Relaxed structures from a DFT study of these cases:
- HfCl4 adsorbed on a full inhibitor layer of 1-hexyne (bound by BuCCH → C6H9* + ½ H2; 5.4 per nm²) on bare W(110)
- the reaction HfCl4 → HfCl3* + Cl* at a full inhibitor layer of 1-hexyne (bound by BuCCH → C6H9* + ½ H2; 5.4 per nm²) on bare W(110)
- HfCl4 adsorbed on a full inhibitor layer of 1-hexyne (bound by BuCCH → C6H9* + ½ H2; 5.4 per nm²), less one molecule per cell, on bare W(110)
- the reaction HfCl4 → HfCl3* + Cl* at a full inhibitor layer of 1-hexyne (bound by BuCCH → C6H9* + ½ H2; 5.4 per nm²), less one molecule per cell, on bare W(110)

They can include metastable forms and reference structures, such as a clean host or a free molecule. Learned potentials proposed many of the starting structures, and made any amorphous part.

A slab (C42Cl4H63HfW84), relaxed in r2SCAN+rVV10 with the first 42 atoms held:
194
Lattice="12.9382 0 0 -5.9863 11.47 0 0 0 30" pbc="T T F"
W 3.862 0.273 6
W 11.586 0.819 6
W 6.373 1.365 6
W 1.159 1.912 6
W 8.883 2.458 6
W 3.669 3.004 6
W -1.545 3.55 6
W 6.179 4.096 6
W 0.965 4.643 6
W 8.69 5.189 6
W 3.476 5.735 6
W -1.738 6.281 6
W 5.986 6.827 6
W 0.772 7.374 6
W 8.497 7.92 6
W 3.283 8.466 6
W -1.931 9.012 6
W 5.793 9.558 6
W 0.579 10.104 6
W -4.635 10.651 6
W 3.09 11.197 6
W 0 0 8.235
W 7.724 0.546 8.235
W 2.51 1.092 8.235
W 10.235 1.639 8.235
W 5.021 2.185 8.235
W -0.193 2.731 8.235
W 7.531 3.277 8.235
W 2.317 3.823 8.235
W 10.042 4.37 8.235
W 4.828 4.916 8.235
W -0.386 5.462 8.235
W 7.338 6.008 8.235
W 2.124 6.554 8.235
W -3.09 7.101 8.235
W 4.635 7.647 8.235
W -0.579 8.193 8.235
W 7.145 8.739 8.235
W 1.931 9.285 8.235
W -3.283 9.832 8.235
W 4.441 10.378 8.235
W -0.772 10.924 8.235
W 3.853 0.277 10.441
W 11.602 0.818 10.419
W 3.299 8.46 10.443
W 5.783 9.561 10.423
W 6.384 1.363 10.482
W 1.161 1.92 10.472
W 8.895 2.456 10.466
W 3.662 2.997 10.479
W -1.537 3.567 10.467
W 6.182 4.104 10.481
W 0.981 4.641 10.478
W 3.464 5.733 10.487
W -1.74 6.283 10.471
W 5.99 6.81 10.452
W 0.776 7.371 10.509
W 8.478 7.927 10.458
W -1.947 9.01 10.517
W 0.566 10.102 10.45
W -4.624 10.658 10.479
W 3.075 11.186 10.474
W 8.69 5.191 10.556
W 10.222 1.602 12.598
W 5.055 2.176 12.612
W -0.159 2.682 12.616
W 4.633 7.646 12.61
W 7.137 8.751 12.625
W 4.504 10.411 12.619
W 6.929 11.438 12.64
W 7.677 0.498 12.73
W 2.559 1.142 12.731
W 10.095 4.275 12.743
W 4.808 4.867 12.691
W -0.363 5.457 12.712
W 2.194 6.61 12.705
W -0.617 8.161 12.735
W 1.909 9.281 12.688
W -3.34 9.822 12.68
W -0.797 10.946 12.677
W 7.541 3.285 12.809
W 2.272 3.847 12.786
W 7.208 6.011 12.765
W -3.113 7.103 12.779
C 3.743 9.127 13.895
C 0.704 1.226 13.961
C 8.575 1.758 13.977
C -2.111 5.612 14
C 8.016 7.348 13.981
C 0.179 9.459 13.987
C 5.698 3.458 14.154
C 9.382 2.859 14.292
C 6.551 4.609 14.325
C -1.412 6.787 14.299
C 3.033 7.983 14.289
C -4.243 8.523 14.309
C 0.859 10.642 14.3
C 1.37 2.373 14.425
Cl 1.312 5.356 14.597
Cl -2.495 11.11 14.574
Hf 3.805 2.964 15.163
H 10.962 3.415 15.591
C 9.928 3.08 15.696
C 6.985 5.011 15.732
H 7.995 5.418 15.662
C -1.062 7.129 15.75
C 1.115 11.065 15.745
H 6.92 0.669 15.825
H -0.008 7.409 15.786
C 2.824 7.886 15.793
C -4.123 8.963 15.767
C 1.181 2.662 15.933
H -4.728 9.873 15.872
H 2.187 10.927 15.937
H 0.292 3.304 15.997
H -1.608 8.031 16.04
H 2.055 8.62 16.045
H -3.098 9.276 15.964
H 10.423 1.023 16.077
H 6.352 5.844 16.055
H 2.445 6.915 16.093
H 9.402 3.909 16.174
H 4.871 7.496 16.308
H 4.454 9.2 16.321
H 7.506 3.038 16.445
H 1.94 3.332 16.38
H -0.813 5.1 16.41
H 1.744 0.691 16.62
C 9.888 1.843 16.578
Cl 3.817 4.9 16.568
C 4.082 8.204 16.593
H -0.768 10.506 16.63
H 0.024 1.012 16.702
H 8.857 1.497 16.701
H -2.411 5.742 16.679
C -1.35 5.999 16.732
H 8.974 7.029 16.702
C 6.944 3.913 16.781
H 7.372 7.734 16.822
H 0.451 9.264 16.756
C 0.298 10.344 16.811
C 1.01 1.463 16.864
H 5.926 3.566 16.929
C 8.44 7.97 16.858
Cl 4.315 1.497 16.976
H 11.529 2.461 17.804
C 10.504 2.105 17.943
H 0.949 7.302 17.877
H 8.512 4.697 18.047
H 1.065 5.551 18.029
C 7.458 4.403 18.127
C 3.837 8.132 18.093
H 6.591 0.456 18.231
C -0.967 6.312 18.175
C -4.118 8.558 18.216
H -3.085 8.924 18.154
C 0.657 10.833 18.208
H 10.999 0.033 18.335
C 1.191 1.884 18.322
H 3.35 7.183 18.337
H 2.125 2.448 18.41
H 9.967 2.922 18.437
H 6.916 5.317 18.395
C 0.535 6.436 18.396
H 3.133 8.922 18.383
H -4.733 9.444 18.403
H 1.699 10.569 18.423
H -1.465 7.233 18.495
H 0.393 2.575 18.614
H 5.673 9.164 18.631
H 5.776 7.405 18.669
C 10.493 0.868 18.828
H -1.361 5.514 18.815
C 5.125 8.253 18.89
H 9.468 0.55 19.035
H 7.794 2.435 18.979
H 2.109 0.076 19.057
H -1.293 10.554 19.098
H 0.348 0.077 19.186
C 7.279 3.366 19.228
H 9.294 6.693 19.22
C 1.24 0.701 19.275
H -0.219 9.164 19.283
C -0.257 10.256 19.28
H 6.221 3.127 19.361
C 8.707 7.598 19.392
H 0.773 6.551 19.455
H 7.676 7.293 19.568
H 10.988 1.044 19.785
H 4.943 8.265 19.967
H 7.671 3.72 20.184
H 1.316 1.028 20.314
H -3.863 8.064 20.308
H 0.019 10.603 20.277
